Relaxed structures: In0.875Ga0.125As/In0.5Al0.25Ga0.25As on In0.625Al0.375As(001)

Each layer is strained to the substrate's lattice, and an alloy is one quasirandom cell.

Bulk In0.5Al0.25Ga0.25As, strained in its (001) plane (4 Al, 16 As, 4 Ga and 8 In atoms), relaxed in r2SCAN+rVV10:
32
Lattice="8.3835 0 0 0 8.3835 0 0 0 11.6123" pbc="T T T"
Ga 4.228 4.225 0.667
In 8.346 4.228 0.669
In 4.23 8.344 0.677
In 8.342 8.342 0.673
As 2.204 4.193 2.058
As 2.093 0.003 2.177
As 6.178 4.302 2.176
As 6.287 8.273 2.299
In 2.138 2.138 3.679
In 6.251 2.134 3.682
In 2.136 6.25 3.68
Al 6.252 6.249 3.684
As 8.28 6.175 5.079
As 0.003 2.201 5.19
As 4.303 6.29 5.196
As 4.194 2.095 5.305
Ga 4.222 4.222 6.587
Ga 8.351 4.221 6.574
In 8.348 8.349 6.584
Al 4.223 8.355 6.596
As 2.093 4.299 7.884
As 6.287 4.199 7.988
As 2.202 8.276 7.985
As 6.176 0.004 8.092
In 2.127 2.129 9.383
Ga 6.252 2.136 9.392
Al 2.127 6.255 9.376
Al 6.26 6.263 9.386
As 0.002 6.285 10.655
As 8.275 2.093 10.774
As 4.195 6.178 10.767
As 4.298 2.197 10.884

A superlattice of the two layers (5 Al, 48 As, 8 Ga and 35 In atoms), relaxed in r2SCAN:
96
Lattice="8.3835 0 0 0 8.3835 0 0 0 35.8558" pbc="T T T"
Ga 4.208 4.206 0.83
In 8.376 4.203 0.82
In 4.201 8.365 0.821
In 8.371 8.358 0.761
As 6.304 0 2.346
As 2.194 4.198 2.262
As 6.196 4.188 2.279
As 2.077 8.378 2.33
In 2.111 2.113 3.871
In 6.277 2.111 3.867
In 2.109 6.271 3.858
In 6.276 6.27 3.857
As 4.206 2.092 5.447
As 8.373 2.103 5.425
As 4.194 6.289 5.415
As 8.382 6.277 5.394
In 4.218 4.209 6.976
In 8.361 4.208 6.972
In 4.215 8.364 6.983
In 8.36 8.363 6.978
As 2.104 0.001 8.501
As 2.096 4.191 8.477
As 6.291 4.29 8.572
As 6.277 8.283 8.594
In 2.119 2.11 10.033
In 6.276 2.107 10.03
In 2.114 6.274 10.031
Ga 6.278 6.272 10.036
As 0.005 2.081 11.542
As 4.29 6.2 11.52
As 8.291 6.299 11.453
As 4.198 2.191 11.61
Ga 4.219 4.214 13.003
In 8.374 4.213 13.023
In 4.211 8.366 13.023
In 8.367 8.36 13.07
As 2.209 4.211 14.44
As 6.188 4.195 14.47
As 6.266 0.002 14.613
As 2.12 8.378 14.581
In 2.147 2.146 16.078
In 6.247 2.145 16.091
In 2.144 6.248 16.079
In 6.245 6.245 16.087
As -0.001 2.119 17.584
As 0.004 6.265 17.566
As 4.204 2.197 17.718
As 4.193 6.198 17.698
Ga 4.209 4.211 19.13
In 8.363 8.372 19.108
In 8.368 4.204 19.151
In 4.208 8.376 19.161
As 2.209 4.195 20.544
As 6.175 4.281 20.618
As 2.079 0.008 20.655
As 6.3 8.293 20.731
In 2.136 2.139 22.148
In 6.25 2.132 22.137
In 2.133 6.256 22.143
Al 6.252 6.252 22.102
As 8.268 6.174 23.512
As 8.381 2.201 23.64
As 4.313 6.293 23.628
As 4.196 2.094 23.755
Ga 4.223 4.226 25.019
Ga 8.344 4.224 25.006
In 8.34 8.344 25.015
Al 4.223 8.352 25.028
As 2.088 4.301 26.305
As 6.287 4.2 26.414
As 2.198 8.274 26.403
As 6.172 0.003 26.516
In 2.122 2.128 27.796
Ga 6.252 2.134 27.805
Al 2.122 6.257 27.787
Al 6.259 6.264 27.798
As 8.381 6.295 29.059
As 8.27 2.081 29.186
As 4.193 6.171 29.16
As 4.297 2.199 29.285
Ga 4.23 4.228 30.677
In 8.339 4.23 30.661
In 4.227 8.337 30.662
In 8.33 8.336 30.708
As 2.19 4.195 32.04
As 6.187 4.312 32.176
As 2.11 8.381 32.171
As 6.252 8.262 32.31
In 2.144 2.142 33.651
In 6.244 2.137 33.66
In 2.137 6.243 33.662
Al 6.243 6.243 33.704
As 0.006 2.115 35.13
As 8.293 6.251 35.057
As 4.278 6.183 35.2
As 4.19 2.197 35.273
